Relaxed structures from a DFT study of interstitial H in amorphous In-Ga-Zn oxide (In:Ga:Zn = 1:3:2)

They can include metastable forms and reference structures, such as a clean host or a free molecule. Learned potentials proposed many of the starting structures, and made any amorphous part.

A periodic cell (Ga36HIn12O96Zn24, charge -1), relaxed in HSE06:
169
Lattice="12.8171 0 0 0 12.8171 0 0 0 12.8171" pbc="T T T"
O 4.839 9.619 0.044
O 12.662 0.392 0.099
O 2.85 3.294 0.067
O 12.602 10.75 0.495
O 11.476 6.244 0.576
Ga 12.784 5 0.655
O 2.752 12.342 0.727
Ga 2.926 5.064 0.787
O 6.247 7.272 0.808
Zn 4.335 7.813 0.754
Ga 9.826 0.551 0.953
O 12.58 3.162 1.03
In 0.533 8.935 1.076
Ga 9.391 9.056 1.112
O 6.35 12.258 1.093
Ga 4.394 2.689 1.381
O 2.553 9.651 1.417
Zn 6.209 10.294 1.371
O 8.917 7.31 1.622
Zn 7.827 3.343 1.652
O 1.391 5.347 1.716
O 8.453 1.35 1.805
Ga 12.57 12.124 1.775
O 4.285 4.486 1.853
O 11.064 9.002 1.932
O 8.095 10.032 1.984
Ga 6.843 0.686 2.311
O 6.121 2.447 2.329
Ga 7.226 7.1 2.344
O 10.834 12.64 2.33
Zn 2.719 0.268 2.446
In 10.842 6.856 2.458
O 3.844 7.028 2.468
O 0.739 0.633 2.709
Ga 0.105 2.357 2.688
O 0.542 7.764 2.738
O 3.681 1.831 2.926
O 8.832 4.31 3.008
O 11.663 5.026 2.997
O 6.481 5.542 3.049
O 5.011 10.494 3.03
Ga 3.175 10.202 3.102
Ga 2.272 7.443 3.299
O 0.085 10.952 3.278
O 11.196 2.251 3.415
Ga 4.577 5.552 3.457
Zn 0.68 5.109 3.6
Ga 10.458 3.904 3.721
Ga 8.187 9.738 3.845
O 6.078 0.361 3.942
O 7.242 8.166 3.852
O 2.711 11.794 3.931
O 1.034 3.232 3.967
In 11.468 9.558 3.954
Ga 10.806 0.546 4.057
Ga 5.472 2.174 4.199
Ga 7.536 4.697 4.298
O 2.319 5.901 4.328
O 10.5 7.648 4.293
O 2.675 8.928 4.303
Ga 5.548 11.466 4.518
O 4.445 3.759 4.603
O 9.707 10.469 4.614
Ga 0.872 12.086 4.596
In 2.713 2.546 4.899
O 7.091 2.979 4.868
O 7.215 10.866 4.915
O 9.314 0.665 5.095
O 4.857 6.338 5.158
O 12.053 12.805 5.249
O 10.056 4.014 5.502
Zn 6.428 7.446 5.471
O 1.711 0.828 5.562
O 0.004 5.624 5.645
O 7.54 5.732 5.782
Zn 11.616 7.212 5.752
O 12.406 9.004 5.752
O 4.462 1.368 5.9
Zn 1.575 9.132 5.857
In 8.674 2.379 6.08
Ga 1.796 5.893 6.084
In 8.72 11.763 6.09
O 1.281 11.055 6.239
O 4.773 11.235 6.184
In 3.06 12.314 6.449
In 4.818 4.803 6.519
O 2.607 4.333 6.741
Zn 12.737 1.082 6.782
In 11.687 4.446 6.885
O 1.913 7.477 6.912
Zn 8.881 5.533 7.069
O 6.552 8.447 7.111
O 7.489 0.956 7.16
Zn 12.295 10.321 7.216
Ga 5.679 1.561 7.273
O 10.654 6.379 7.343
O 11.468 2.463 7.412
O 5.849 3.353 7.542
Zn 5.859 10.225 7.559
O 10.46 11.161 7.631
O 8.944 3.454 7.839
O 7.701 11.061 7.812
O 1.524 1.951 7.941
H 4.261 8.311 8.108
Ga 1.795 3.697 8.335
O 4.821 5.837 8.307
O 0.244 4.658 8.472
Ga 2.828 7.852 8.466
O 12.62 12.745 8.501
Ga 9.115 10.198 8.57
O 2.842 12.263 8.636
In 6.34 7.159 8.656
O 12.083 8.992 8.68
Ga 10.28 2.576 8.817
Zn 7.159 3.915 8.812
O 7.912 5.725 8.821
Ga 10.926 7.633 8.752
O 5.526 0.839 8.957
O 1.96 9.428 8.972
Ga 1.385 0.592 9.126
O 9.232 8.462 9.065
In 7.652 0.711 9.301
O 9.846 0.867 9.297
Ga 11.002 12.146 9.27
O 4.93 10.264 9.375
Ga 3.156 10.627 9.607
O 2.527 6.68 9.848
O 2.802 3.736 9.872
Zn 4.008 5.313 10.012
Zn 4.091 0.357 10.063
Zn 9.403 5.527 10.057
O 11.195 6.472 10.149
O 9.403 11.236 10.072
O 7.58 2.65 10.245
O 10.393 3.791 10.239
Zn 0.425 9.534 10.221
Zn 12.325 4.664 10.278
O 6.416 7.774 10.602
O 12.034 11.181 10.578
O 2.241 1.009 10.746
Zn 8.369 8.429 10.9
O 0.183 2.735 11.01
Zn 5.707 9.614 11.039
O 5.539 4.898 11.089
O 7.371 0.1 11.303
Ga 2.033 2.866 11.3
O 2.259 10.796 11.266
Ga 1.665 6.827 11.448
O 4.595 11.992 11.514
Zn 9.041 3.035 11.587
Zn 6.21 3.192 11.6
O 8.837 6.633 11.552
Ga 8.397 11.444 11.591
O 0.705 5.253 11.75
O 0.599 8.284 11.847
Zn 10.796 7.194 11.924
O 7.492 9.928 11.851
In 6.889 6.1 12.063
Ga 11.196 10.735 12.121
Zn 1.431 12.488 12.088
O 10.185 9.119 12.207
Ga 5.812 0.191 12.343
Ga 12.101 2.044 12.429
O 5.229 1.911 12.646
O 10.274 1.884 12.561
O 3.147 6.563 12.554
O 7.735 4.045 12.69
Ga 3.407 10.812 12.783
O 9.776 11.8 12.768

A periodic cell (Ga36HIn12O96Zn24, charge +1), relaxed in r2SCAN:
169
Lattice="12.8171 0 0 0 12.8171 0 0 0 12.8171" pbc="T T T"
O 12.688 0.391 0.114
O 2.788 3.277 0.085
Ga 3.126 10.512 0.062
O 12.596 10.712 0.491
O 2.812 12.219 0.642
Ga 12.744 5.025 0.746
O 11.653 6.495 0.656
Zn 4.354 7.707 0.71
Ga 2.905 5.046 0.814
O 6.249 7.235 0.752
Ga 9.8 0.546 0.978
O 12.591 3.166 1.035
O 6.157 12.212 0.957
Ga 9.344 9.101 1.101
In 0.296 8.806 1.155
Ga 4.34 2.655 1.312
Zn 6.155 10.267 1.342
O 2.416 9.512 1.496
Zn 7.784 3.306 1.648
O 8.892 7.327 1.586
O 1.395 5.433 1.745
O 8.363 1.296 1.758
O 4.313 4.459 1.798
Ga 12.561 12.084 1.777
O 10.997 9.038 1.984
O 8.048 10.087 1.98
Ga 6.722 0.628 2.174
O 6.064 2.417 2.265
Ga 7.201 7.104 2.317
O 10.827 12.613 2.334
Zn 2.734 0.184 2.369
O 3.808 6.977 2.418
In 10.757 6.869 2.523
O 0.759 0.591 2.71
Ga 0.113 2.318 2.68
O 3.604 1.803 2.847
O 11.644 5.013 2.909
O 0.446 7.758 2.917
O 8.819 4.293 2.977
O 6.474 5.545 3.036
O 5.002 10.45 3.017
Ga 3.169 10.144 3.131
Ga 2.234 7.393 3.265
O 0.093 10.924 3.299
O 11.191 2.221 3.399
Ga 4.57 5.52 3.433
Zn 0.632 5.117 3.628
Ga 10.456 3.879 3.679
O 7.23 8.188 3.815
Ga 8.161 9.773 3.839
O 6.04 0.338 3.86
O 2.721 11.764 3.913
O 0.992 3.233 3.978
In 11.448 9.572 4.011
Ga 10.809 0.513 4.065
Ga 5.516 2.19 4.169
Ga 7.545 4.724 4.293
O 2.326 5.854 4.32
O 2.708 8.848 4.311
O 10.422 7.671 4.359
Ga 5.533 11.465 4.498
O 4.456 3.805 4.551
O 9.685 10.523 4.603
Ga 0.897 12.091 4.585
In 2.737 2.527 4.787
O 7.088 3.009 4.88
O 7.183 10.843 4.981
O 9.324 0.682 5.109
O 4.847 6.426 5.117
O 12.065 12.77 5.261
Zn 6.449 7.488 5.438
O 1.721 0.822 5.55
O 10.074 4.071 5.467
O 12.805 5.662 5.638
Zn 1.514 9.116 5.744
O 4.488 1.465 5.845
O 7.542 5.776 5.777
Zn 11.572 7.228 5.784
O 12.371 9.021 5.837
In 8.726 2.427 6.071
Ga 1.778 5.911 6.065
In 8.73 11.78 6.098
O 4.778 11.258 6.189
O 1.331 11.014 6.298
In 4.755 4.962 6.508
In 3.087 12.36 6.485
Zn 12.738 1.109 6.751
O 2.635 4.419 6.807
In 11.681 4.458 6.901
O 2.028 7.514 6.875
O 7.429 1.096 7.129
Zn 8.903 5.599 7.055
O 6.568 8.511 7.072
Ga 5.663 1.79 7.237
Zn 12.318 10.414 7.258
O 11.438 2.451 7.393
O 10.69 6.429 7.405
Zn 5.92 10.297 7.508
O 5.722 3.595 7.656
O 10.455 11.142 7.652
O 8.942 3.532 7.838
O 1.538 1.944 7.947
O 7.703 11.203 7.907
H 2.08 9.813 8.031
Ga 1.802 3.699 8.35
O 4.512 6.45 8.273
Ga 2.971 7.578 8.422
O 12.617 12.684 8.423
O 0.247 4.661 8.487
Ga 9.104 10.225 8.616
In 6.439 7.288 8.674
O 2.852 12.249 8.664
Ga 10.246 2.585 8.813
O 7.906 5.786 8.791
Ga 11.08 7.716 8.797
O 12.339 9.041 8.776
O 2.481 9.399 8.813
O 5.455 0.999 8.881
Zn 7.167 3.965 8.895
Ga 1.344 0.556 9.11
O 9.331 8.49 9.098
In 7.596 0.649 9.225
O 9.822 0.859 9.266
O 5.07 9.951 9.342
Ga 10.997 12.171 9.282
Ga 3.52 10.841 9.811
O 2.812 3.758 9.902
O 2.448 6.677 9.898
Zn 3.977 0.781 9.964
Zn 9.448 5.571 9.992
O 9.441 11.209 10.143
O 7.592 2.597 10.221
O 10.368 3.811 10.233
Zn 3.969 5.381 10.152
O 11.266 6.499 10.166
Zn 12.298 4.651 10.29
Zn 0.526 9.637 10.39
O 12.073 11.277 10.608
O 2.167 1.054 10.741
O 6.525 7.707 10.66
O 5.666 4.849 10.826
O 0.107 2.734 10.985
Zn 8.477 8.421 10.972
Zn 5.77 9.47 11.105
O 4.443 12.037 11.095
O 7.241 0.005 11.207
O 2.191 10.643 11.202
Ga 1.936 2.935 11.317
Zn 6.173 3.112 11.537
Ga 1.606 6.792 11.514
Zn 9.023 3.009 11.566
O 8.918 6.584 11.563
Ga 8.35 11.443 11.612
O 0.674 5.203 11.805
Zn 10.83 7.186 11.937
O 0.619 8.29 11.9
In 6.951 6.011 12.044
O 7.509 9.886 11.951
Ga 11.173 10.777 12.111
Zn 1.452 12.51 12.072
Ga 5.621 0.079 12.17
O 10.199 9.123 12.211
Ga 12.079 2.036 12.442
O 5.119 1.84 12.523
O 3.202 6.454 12.46
O 10.252 1.892 12.588
O 7.668 3.991 12.67
O 4.735 9.573 12.815
O 9.739 11.804 12.784

A periodic cell (Ga36HIn12O96Zn24, charge +1), relaxed in HSE06:
169
Lattice="12.8171 0 0 0 12.8171 0 0 0 12.8171" pbc="T T T"
Ga 3.139 10.514 0.037
O 12.672 0.389 0.118
O 2.8 3.287 0.064
O 12.571 10.724 0.504
O 11.575 6.38 0.643
O 2.806 12.211 0.605
Ga 12.755 5.002 0.742
Zn 4.361 7.701 0.721
Ga 2.907 5.04 0.813
O 6.254 7.225 0.755
Ga 9.778 0.555 0.977
O 12.591 3.152 1.048
O 6.149 12.228 0.951
Ga 9.359 9.078 1.11
In 0.332 8.855 1.169
Ga 4.338 2.652 1.313
Zn 6.158 10.284 1.331
O 2.434 9.528 1.481
O 8.903 7.319 1.602
O 8.337 1.303 1.741
Zn 7.774 3.322 1.663
O 1.398 5.395 1.75
O 4.316 4.452 1.791
Ga 12.521 12.089 1.788
O 11.018 9.006 1.974
O 8.057 10.071 1.96
Ga 6.7 0.647 2.167
Zn 2.695 0.148 2.333
O 6.053 2.428 2.302
Ga 7.21 7.093 2.313
O 10.796 12.63 2.343
O 3.82 6.954 2.431
In 10.777 6.843 2.508
O 0.733 0.577 2.71
Ga 0.11 2.31 2.687
O 3.552 1.773 2.77
O 0.479 7.746 2.869
O 8.841 4.285 2.983
O 11.659 5.008 2.952
O 6.502 5.527 3.031
O 5.004 10.464 3.012
Ga 3.182 10.131 3.122
Ga 2.247 7.372 3.269
O 0.05 10.926 3.308
O 11.196 2.22 3.411
Ga 4.603 5.495 3.421
Zn 0.656 5.077 3.637
Ga 10.467 3.875 3.697
O 7.21 8.192 3.794
Ga 8.146 9.767 3.813
O 6.04 0.35 3.855
O 2.693 11.74 3.878
O 1.018 3.196 3.978
In 11.439 9.545 4.002
Ga 10.811 0.524 4.077
Ga 5.585 2.204 4.223
Ga 7.587 4.737 4.299
O 2.306 5.863 4.347
O 10.448 7.649 4.332
O 2.71 8.84 4.295
O 4.446 3.772 4.538
Ga 5.539 11.479 4.487
O 9.679 10.478 4.591
Ga 0.894 12.082 4.581
In 2.772 2.441 4.694
O 7.133 3.03 4.91
O 7.192 10.865 4.936
O 4.878 6.371 5.108
O 9.343 0.668 5.152
O 12.087 12.801 5.259
Zn 6.461 7.471 5.429
O 1.773 0.79 5.54
O 10.083 4.038 5.481
O 12.79 5.637 5.66
O 7.624 5.824 5.735
Zn 1.517 9.104 5.732
O 4.541 1.475 5.838
Zn 11.566 7.211 5.778
O 12.371 9.007 5.817
In 8.749 2.417 6.107
Ga 1.748 5.915 6.082
In 8.754 11.736 6.067
O 4.777 11.259 6.168
O 1.332 10.998 6.293
In 4.694 4.946 6.508
In 3.077 12.313 6.487
Zn 12.721 1.112 6.77
O 2.623 4.47 6.859
In 11.667 4.457 6.92
O 2.016 7.515 6.883
Zn 8.906 5.619 7.071
O 6.522 8.477 7.072
O 7.434 1.135 7.184
Ga 5.666 1.812 7.258
Zn 12.316 10.375 7.254
O 11.425 2.462 7.416
O 10.7 6.434 7.416
Zn 5.928 10.282 7.494
O 5.724 3.624 7.638
O 10.484 11.14 7.656
O 7.735 11.137 7.82
O 1.518 1.951 7.931
O 8.956 3.548 7.853
H 2.074 9.8 8.03
O 4.49 6.45 8.28
Ga 1.78 3.7 8.352
Ga 2.953 7.572 8.428
O 0.225 4.65 8.499
O 12.613 12.703 8.451
Ga 9.124 10.227 8.597
In 6.408 7.275 8.672
O 2.854 12.261 8.654
Ga 10.248 2.6 8.842
O 7.894 5.804 8.789
Ga 11.093 7.716 8.807
O 12.366 9.023 8.779
O 2.516 9.4 8.791
O 5.459 1.063 8.915
Zn 7.168 3.98 8.88
Ga 1.346 0.571 9.099
O 9.361 8.504 9.097
In 7.601 0.739 9.265
O 9.822 0.876 9.287
O 5.076 9.989 9.336
Ga 10.992 12.177 9.284
Ga 3.519 10.848 9.798
O 2.794 3.754 9.897
O 2.445 6.696 9.92
Zn 3.968 0.78 9.963
Zn 9.444 5.591 9.992
Zn 3.954 5.373 10.137
O 9.424 11.229 10.114
O 7.602 2.65 10.244
O 10.363 3.83 10.25
O 11.258 6.509 10.178
Zn 12.295 4.667 10.306
Zn 0.511 9.636 10.411
O 6.516 7.716 10.641
O 12.047 11.26 10.615
O 2.148 1.059 10.73
O 5.648 4.874 10.848
O 0.102 2.744 11.013
Zn 8.47 8.433 10.952
Zn 5.769 9.48 11.089
O 4.44 12.05 11.095
O 7.237 0.02 11.2
O 2.198 10.633 11.184
Ga 1.928 2.94 11.316
Ga 1.606 6.802 11.534
Zn 6.177 3.147 11.557
Zn 9.033 3.057 11.603
O 8.893 6.599 11.556
Ga 8.349 11.457 11.587
O 0.682 5.212 11.812
O 0.611 8.29 11.933
O 7.507 9.906 11.911
In 6.94 6.032 12.034
Zn 10.807 7.179 11.954
Ga 11.156 10.78 12.121
Zn 1.438 12.516 12.067
Ga 5.62 0.093 12.164
O 10.19 9.129 12.22
O 5.142 1.852 12.542
Ga 12.072 2.034 12.456
O 3.187 6.467 12.488
O 10.249 1.904 12.606
O 7.663 4.024 12.689
O 4.739 9.572 12.807
O 9.728 11.825 12.765

A periodic cell (Ga36HIn12O96Zn24, charge +1), relaxed in r2SCAN:
169
Lattice="12.8171 0 0 0 12.8171 0 0 0 12.8171" pbc="T T T"
O 4.734 9.535 0.003
O 2.79 3.247 0.066
Ga 3.136 10.486 0.078
O 12.535 10.67 0.464
O 11.711 6.549 0.665
Zn 4.373 7.667 0.719
O 3.032 12.232 0.688
Ga 2.903 5.008 0.813
Ga 12.734 5.015 0.768
O 6.272 7.209 0.752
Ga 9.793 0.533 0.942
O 6.224 12.195 0.923
O 12.585 3.139 0.999
In 0.305 8.767 1.127
Ga 9.348 9.07 1.138
Ga 4.365 2.652 1.297
Zn 6.143 10.259 1.342
O 2.385 9.552 1.521
Zn 7.792 3.315 1.63
O 8.934 7.29 1.602
O 8.388 1.308 1.745
O 1.402 5.4 1.747
Ga 12.587 12.046 1.736
O 4.334 4.459 1.778
O 11.002 9.048 2.007
O 8.038 10.059 1.974
Ga 6.746 0.628 2.146
O 6.086 2.417 2.236
Ga 7.231 7.088 2.315
O 10.872 12.633 2.271
Zn 2.793 0.2 2.41
O 3.795 6.991 2.44
O 0.797 0.591 2.572
Ga 0.132 2.305 2.647
In 10.816 6.891 2.558
O 3.647 1.833 2.866
O 11.665 5 2.851
O 0.447 7.752 2.915
O 8.825 4.292 2.957
O 6.482 5.541 3.029
O 4.999 10.441 3.019
Ga 3.162 10.146 3.158
O 11.205 2.219 3.349
Ga 2.235 7.418 3.321
O 0.102 10.942 3.286
Ga 4.583 5.531 3.427
Ga 10.469 3.872 3.633
Zn 0.642 5.115 3.634
O 6.051 0.336 3.824
O 7.265 8.18 3.809
Ga 8.182 9.773 3.838
O 0.997 3.225 3.945
O 2.732 11.778 3.923
Ga 10.81 0.517 4.017
Ga 5.496 2.195 4.128
In 11.495 9.579 4.051
Ga 7.553 4.72 4.284
O 2.312 5.869 4.351
O 10.475 7.686 4.394
O 2.666 8.883 4.361
O 4.461 3.843 4.537
Ga 5.553 11.472 4.48
O 9.708 10.541 4.58
Ga 0.904 12.083 4.592
In 2.739 2.575 4.812
O 7.08 3.009 4.857
O 7.201 10.846 4.976
O 9.329 0.693 5.065
O 4.86 6.456 5.107
O 12.075 12.812 5.217
O 10.096 4.063 5.42
Zn 6.473 7.496 5.433
O 1.736 0.846 5.522
O 12.787 5.667 5.637
O 7.574 5.792 5.748
O 4.498 1.492 5.796
Zn 11.603 7.272 5.85
O 12.392 9.061 5.92
Zn 1.58 9.15 5.919
In 8.741 2.446 6.037
Ga 1.754 5.916 6.096
In 8.744 11.8 6.081
O 4.796 11.279 6.167
O 1.314 11.077 6.254
In 4.731 4.999 6.501
In 3.085 12.35 6.458
Zn 12.734 1.124 6.722
O 2.611 4.381 6.773
In 11.648 4.461 6.885
O 2.022 7.494 6.934
O 7.444 1.122 7.08
Zn 8.889 5.658 7.069
O 6.609 8.533 7.056
Ga 5.683 1.83 7.17
Zn 12.387 10.474 7.343
O 11.398 2.439 7.373
O 10.688 6.462 7.439
Zn 5.928 10.318 7.484
O 5.714 3.625 7.628
O 10.428 11.171 7.637
O 8.934 3.593 7.798
O 1.47 1.92 7.926
O 7.704 11.25 7.914
Ga 1.775 3.675 8.325
O 4.499 6.461 8.279
O 12.604 12.611 8.418
O 0.223 4.642 8.462
Ga 2.945 7.609 8.511
Ga 9.089 10.233 8.606
O 2.85 12.226 8.637
In 6.406 7.334 8.669
O 5.455 1.008 8.797
Ga 10.201 2.626 8.784
O 7.877 5.821 8.788
Ga 11.05 7.757 8.849
Zn 7.128 4.002 8.897
O 12.227 9.17 8.936
O 2.442 9.29 9.047
Ga 1.349 0.518 9.078
O 9.285 8.497 9.096
In 7.548 0.649 9.176
O 9.755 0.902 9.228
Ga 10.909 12.258 9.22
O 5.097 9.956 9.289
Ga 3.459 10.727 9.742
O 2.83 3.71 9.842
Zn 4.007 0.694 9.881
O 2.39 6.51 9.865
Zn 9.428 5.571 9.966
Zn 3.992 5.324 10.069
O 7.596 2.599 10.178
O 10.358 3.82 10.222
O 11.25 6.501 10.182
O 9.488 11.179 10.15
Zn 12.298 4.653 10.274
Zn 0.865 9.365 10.272
O 2.219 1.076 10.676
O 6.466 7.69 10.671
O 5.681 4.798 10.774
O 11.922 11.671 10.798
O 0.126 2.719 10.924
Zn 8.418 8.402 10.964
O 4.463 11.995 11.048
Zn 5.731 9.489 11.077
O 7.224 0.02 11.169
Ga 1.954 2.943 11.276
O 2.175 10.728 11.262
H 12.312 12.363 11.42
Zn 9.027 2.978 11.54
Zn 6.185 3.065 11.512
O 8.88 6.566 11.549
Ga 1.65 6.7 11.518
Ga 8.318 11.453 11.576
O 0.662 5.149 11.82
O 0.745 8.243 11.908
O 7.481 9.893 11.887
In 6.913 5.98 12.021
Zn 10.758 7.102 11.972
Ga 11.072 10.688 12.143
Zn 1.766 12.642 12.12
Ga 5.593 0.048 12.16
O 10.161 9.065 12.216
Ga 12.117 2.027 12.393
O 5.128 1.819 12.52
O 10.288 1.828 12.514
O 3.244 6.403 12.461
O 7.675 3.965 12.642
O 12.8 0.351 12.749
O 9.67 11.759 12.808

A periodic cell (Ga36HIn12O96Zn24, charge +1), relaxed in HSE06:
169
Lattice="12.8171 0 0 0 12.8171 0 0 0 12.8171" pbc="T T T"
O 4.745 9.537 0.001
O 2.802 3.256 0.052
Ga 3.163 10.503 0.061
O 12.519 10.686 0.479
O 11.642 6.436 0.647
Zn 4.381 7.664 0.727
O 3.028 12.236 0.663
Ga 2.909 5.002 0.816
Ga 12.747 4.986 0.761
O 6.277 7.198 0.753
Ga 9.776 0.542 0.942
O 6.222 12.213 0.924
O 12.584 3.121 1.008
In 0.347 8.818 1.133
Ga 9.361 9.048 1.142
Ga 4.365 2.648 1.305
Zn 6.146 10.279 1.339
O 2.406 9.571 1.504
Zn 7.787 3.33 1.644
O 8.942 7.284 1.617
O 8.37 1.317 1.734
O 4.338 4.451 1.777
O 1.404 5.356 1.752
Ga 12.552 12.051 1.753
O 11.023 9.021 1.989
O 8.049 10.044 1.955
Ga 6.732 0.645 2.145
O 6.081 2.428 2.272
Ga 7.238 7.079 2.311
O 10.844 12.646 2.282
Zn 2.757 0.169 2.385
O 3.807 6.969 2.448
In 10.841 6.867 2.532
O 0.77 0.581 2.568
Ga 0.125 2.298 2.654
O 3.609 1.803 2.81
O 11.682 4.993 2.897
O 0.479 7.74 2.856
O 8.845 4.291 2.964
O 6.504 5.529 3.027
O 4.996 10.461 3.017
Ga 3.171 10.135 3.15
Ga 2.245 7.396 3.315
O 0.058 10.942 3.299
O 11.205 2.221 3.362
Ga 4.61 5.508 3.419
Zn 0.668 5.072 3.644
Ga 10.478 3.873 3.654
O 6.058 0.349 3.825
O 7.239 8.186 3.788
Ga 8.161 9.768 3.815
O 2.699 11.752 3.898
Ga 10.812 0.531 4.03
O 1.02 3.184 3.951
In 11.476 9.555 4.036
Ga 5.563 2.213 4.175
Ga 7.59 4.735 4.288
O 2.666 8.87 4.34
O 2.295 5.878 4.372
O 10.496 7.663 4.355
O 4.451 3.817 4.525
Ga 5.552 11.491 4.475
O 9.695 10.495 4.577
Ga 0.896 12.069 4.595
In 2.776 2.486 4.728
O 7.122 3.033 4.882
O 7.202 10.864 4.936
O 9.345 0.678 5.105
O 4.885 6.407 5.103
O 12.095 0.029 5.214
O 10.103 4.033 5.437
Zn 6.479 7.482 5.425
O 1.783 0.809 5.524
O 12.78 5.646 5.658
O 7.644 5.837 5.712
O 4.548 1.508 5.784
Zn 11.591 7.248 5.831
O 12.384 9.04 5.888
Zn 1.571 9.13 5.892
In 8.757 2.436 6.065
Ga 1.733 5.924 6.11
In 8.759 11.76 6.054
O 4.787 11.283 6.153
O 1.298 11.055 6.253
In 4.678 4.983 6.5
In 3.061 12.292 6.475
Zn 12.722 1.127 6.744
O 2.608 4.434 6.822
In 11.643 4.46 6.899
O 2.018 7.5 6.938
O 7.443 1.16 7.127
Zn 8.893 5.66 7.079
O 6.564 8.504 7.059
Ga 5.68 1.848 7.19
Zn 12.369 10.425 7.331
O 11.392 2.454 7.394
O 10.695 6.46 7.44
Zn 5.931 10.306 7.476
O 5.711 3.649 7.616
O 10.457 11.172 7.639
O 8.942 3.6 7.809
O 7.731 11.197 7.835
O 1.465 1.934 7.915
Ga 1.764 3.685 8.329
O 4.484 6.463 8.284
O 0.208 4.635 8.472
Ga 2.933 7.605 8.513
O 12.598 12.653 8.45
Ga 9.106 10.237 8.586
O 2.84 12.233 8.638
In 6.386 7.314 8.664
O 5.456 1.058 8.827
Ga 10.203 2.639 8.805
O 7.873 5.83 8.786
Ga 11.054 7.749 8.846
Zn 7.132 4.011 8.881
O 12.244 9.141 8.922
Ga 1.347 0.547 9.079
O 9.306 8.51 9.087
O 2.447 9.286 9.053
In 7.55 0.73 9.209
O 9.752 0.917 9.238
Ga 10.904 12.269 9.218
O 5.087 9.995 9.286
Ga 3.446 10.73 9.738
O 2.812 3.719 9.844
Zn 4.002 0.684 9.885
O 2.389 6.535 9.888
Zn 9.426 5.584 9.97
Zn 3.982 5.324 10.059
O 9.469 11.202 10.12
O 7.602 2.643 10.199
O 10.354 3.831 10.235
O 11.242 6.507 10.185
Zn 12.296 4.662 10.284
Zn 0.872 9.343 10.272
O 6.464 7.701 10.648
O 2.208 1.086 10.673
O 5.668 4.827 10.798
O 11.896 11.661 10.803
O 0.123 2.726 10.946
Zn 8.414 8.415 10.939
Zn 5.734 9.499 11.061
O 4.464 12.01 11.064
O 7.224 0.033 11.162
Ga 1.946 2.955 11.279
O 2.185 10.723 11.259
H 12.291 12.351 11.412
Zn 6.19 3.104 11.536
O 8.862 6.584 11.541
Ga 1.649 6.703 11.538
Zn 9.035 3.016 11.571
Ga 8.321 11.467 11.553
O 0.676 5.148 11.823
O 7.484 9.912 11.847
O 0.727 8.237 11.927
In 6.911 6.003 12.012
Zn 10.748 7.106 11.974
Zn 1.75 12.639 12.111
Ga 5.601 0.066 12.161
O 10.158 9.074 12.221
Ga 11.061 10.696 12.161
Ga 12.113 2.018 12.4
O 5.156 1.834 12.544
O 10.286 1.838 12.529
O 3.229 6.415 12.489
O 12.782 0.342 12.738
O 7.677 3.997 12.658
O 9.661 11.779 12.793
